Relaxed structures: Fm-3m LaTe(100) on Aea2 Si2CN4(100)

5 cells of LaTe(100) on 3 of Si2CN4(100), with [031] along [01-3]; the film is strained by +0.3% and −3.6% in the plane and +0.6% along its normal. The learned potential PET-MAD placed the film on the substrate, for up to three pairs of terminations. DFT then relaxed up to 6 Å on each side of the interface, with the rest of the substrate held and the rest of the film rigid, and the same atoms of each slab alone.

The interface (21 C, 20 La, 84 N, 42 Si and 20 Te atoms), relaxed in r2SCAN+rVV10:
187
Lattice="7.2527 6.9684 0 -7.2527 6.9684 0 0 0 43.2" pbc="T T F"
N -0.733 2.68 6.569
N -3.151 9.649 6.569
N 1.685 9.649 6.569
C -5.122 6.603 7.025
C -0.287 6.603 7.025
C 4.548 6.603 7.025
N -5.366 7.804 6.994
N -0.531 7.804 6.994
N 4.304 7.804 6.994
Si -2.223 2.332 7.062
N -4.987 5.424 7.055
N -0.152 5.425 7.055
N 4.683 5.424 7.055
Si -4.64 9.3 7.062
Si 0.195 9.3 7.062
Si -0.022 3.79 7.585
Si -2.439 10.758 7.585
Si 2.396 10.758 7.585
N -3.172 3.497 7.861
N 1.663 3.497 7.861
N -0.755 10.465 7.861
N -0.738 3.741 9.2
N -3.155 10.709 9.2
N 1.68 10.709 9.2
Si -2.417 4.102 9.319
Si 2.419 4.102 9.319
Si 0.001 11.07 9.319
N -2.688 5.763 9.502
N 2.147 5.763 9.502
N -0.27 12.732 9.502
C -2.635 6.93 9.802
C 2.201 6.93 9.802
C 7.036 6.93 9.802
N -0.228 1.131 10.088
N -2.646 8.1 10.088
N 2.189 8.1 10.088
Si 0.004 2.788 10.428
Si -2.413 9.756 10.428
Si 2.422 9.756 10.428
N -3.163 3.189 10.587
N 1.672 3.189 10.587
N -0.746 10.158 10.587
N -0.737 3.167 11.938
N -3.154 10.136 11.938
N 1.681 10.136 11.938
Si -2.412 2.816 12.093
Si 2.423 2.816 12.093
Si 0.005 9.784 12.093
N -5.109 8.164 12.477
N -0.274 8.164 12.477
N 4.561 8.164 12.477
C -5.077 6.968 12.618
C -0.242 6.968 12.618
C 4.593 6.968 12.618
N -5.109 5.772 12.759
N -0.274 5.772 12.759
N 4.561 5.772 12.759
Si 0.005 4.153 13.144
Si -2.412 11.121 13.144
Si 2.423 11.121 13.144
N -3.154 3.801 13.298
N 1.681 3.801 13.298
N -0.737 10.769 13.298
N -0.737 3.801 14.662
N -3.154 10.769 14.662
N 1.681 10.769 14.662
Si -2.412 4.153 14.816
Si 2.423 4.153 14.816
Si 0.005 11.121 14.816
N -2.692 5.772 15.2
N 2.144 5.772 15.2
N -0.274 12.741 15.2
C -2.66 6.968 15.342
C 2.175 6.968 15.342
C 7.01 6.968 15.342
N -0.274 1.196 15.483
N -2.692 8.164 15.483
N 2.144 8.164 15.483
Si 0.005 2.816 15.867
Si -2.412 9.784 15.867
Si 2.423 9.784 15.867
N -3.154 3.167 16.022
N 1.681 3.167 16.022
N -0.737 10.136 16.022
N -0.737 3.167 17.385
N -3.154 10.136 17.385
N 1.681 10.136 17.385
Si -2.412 2.816 17.539
Si 2.423 2.816 17.539
Si 0.005 9.784 17.539
N -5.109 8.164 17.924
N -0.274 8.164 17.924
N 4.561 8.164 17.924
C -5.077 6.968 18.065
C -0.242 6.968 18.065
C 4.593 6.968 18.065
N -5.109 5.772 18.206
N -0.274 5.772 18.206
N 4.561 5.772 18.206
Si 0.005 4.153 18.591
Si -2.412 11.121 18.591
Si 2.423 11.121 18.591
N -3.154 3.801 18.745
N 1.681 3.801 18.745
N -0.737 10.769 18.745
N -0.735 3.801 20.099
N -3.147 10.74 20.117
N 1.663 10.77 20.098
Si -2.406 4.194 20.247
Si 2.434 4.169 20.255
Si -0.01 11.118 20.272
N 2.215 5.808 20.621
N -2.626 5.852 20.569
N -0.323 12.739 20.677
C 2.19 6.995 20.828
C 7.026 6.966 20.821
C -2.673 7.007 20.899
N -0.193 1.191 20.978
N 2.113 8.176 21.055
N -2.772 8.164 21.25
Si 0.016 2.842 21.327
Si 2.4 9.832 21.343
N -3.173 3.219 21.433
Si -2.422 9.822 21.397
N 1.698 3.2 21.472
N -0.733 10.11 21.486
N -0.761 3.254 22.798
N 1.673 10.263 22.84
N -3.166 10.382 22.898
Si -2.433 2.946 22.961
Si 2.384 3.029 23.046
Si 0.006 9.999 23.062
N -4.739 6.012 23.208
N 4.599 8.18 23.233
C -4.853 7.185 23.403
N -0.199 5.986 23.474
C -0.238 7.178 23.534
C 4.484 7.08 23.65
N -5.028 8.385 23.694
N -0.373 8.406 23.771
Si 2.448 11.352 24.028
Si -0.094 4.264 24.1
N -0.672 11.156 24.114
Si -2.325 11.336 24.053
N -3.183 3.801 24.186
N 1.599 3.923 24.225
N 4.284 5.974 24.194
La 1.601 2.504 26.116
La 0.439 12.06 26.179
La -0.959 8.037 26.29
La -2.378 3.947 26.354
La 3.231 6.602 26.563
Te -2.687 10.703 26.656
Te -3.949 6.742 26.767
Te 6.145 7.936 26.756
Te 1.898 9.381 26.817
Te 0.422 5.378 27.064
Te 0.366 12.24 29.826
Te 1.83 2.511 29.867
Te -2.531 3.888 29.924
Te 3.293 6.681 29.919
Te -1.09 8.086 29.852
La -1.052 1.105 30.02
La -3.993 6.682 29.997
La 1.822 9.462 30.033
La 0.362 5.294 30.123
La -2.53 10.864 30.061
Te -1.05 1.107 33.163
Te 0.401 5.288 33.163
Te -3.951 6.681 33.163
Te 1.852 9.469 33.163
Te -2.5 10.863 33.163
La 1.85 2.501 33.34
La -2.502 3.894 33.34
La 3.3 6.681 33.34
La -1.051 8.075 33.34
La 0.399 12.256 33.34
La -1.048 1.109 36.254
La 0.402 5.29 36.254
La -3.949 6.684 36.254
La 1.853 9.471 36.254
La -2.499 10.865 36.254
Te 1.853 2.501 36.697
Te -2.499 3.895 36.697
Te 3.303 6.683 36.697
Te -1.048 8.076 36.697
Te 0.402 12.257 36.697

The strained slab of Fm-3m LaTe(100) alone (20 La and 20 Te atoms), relaxed in r2SCAN+rVV10:
40
Lattice="7.2527 6.9684 0 -7.2527 6.9684 0 0 0 24" pbc="T T F"
Te -1.086 1.199 6.869
Te 0.365 5.38 6.869
Te -3.987 6.774 6.869
Te 1.815 9.561 6.869
Te -2.537 10.955 6.869
La 1.815 2.593 7.355
La -2.537 3.986 7.355
La 3.266 6.774 7.355
La -1.086 8.167 7.355
La 0.365 12.348 7.355
La -1.087 1.199 10.201
La 0.364 5.38 10.201
La -3.988 6.773 10.201
La 1.815 9.561 10.201
La -2.537 10.954 10.201
Te 1.814 2.592 10.496
Te -2.537 3.986 10.496
Te 3.265 6.773 10.496
Te -1.087 8.167 10.496
Te 0.364 12.348 10.496
Te -1.087 1.198 13.54
Te 0.364 5.379 13.54
Te -3.988 6.773 13.54
Te 1.814 9.56 13.54
Te -2.537 10.954 13.54
La 1.813 2.592 13.717
La -2.539 3.985 13.717
La 3.263 6.773 13.717
La -1.089 8.166 13.717
La 0.362 12.347 13.717
La -1.085 1.2 16.631
La 0.365 5.381 16.631
La -3.987 6.775 16.631
La 1.816 9.562 16.631
La -2.536 10.956 16.631
Te 1.816 2.593 17.075
Te -2.536 3.986 17.075
Te 3.266 6.774 17.075
Te -1.086 8.167 17.075
Te 0.365 12.348 17.075
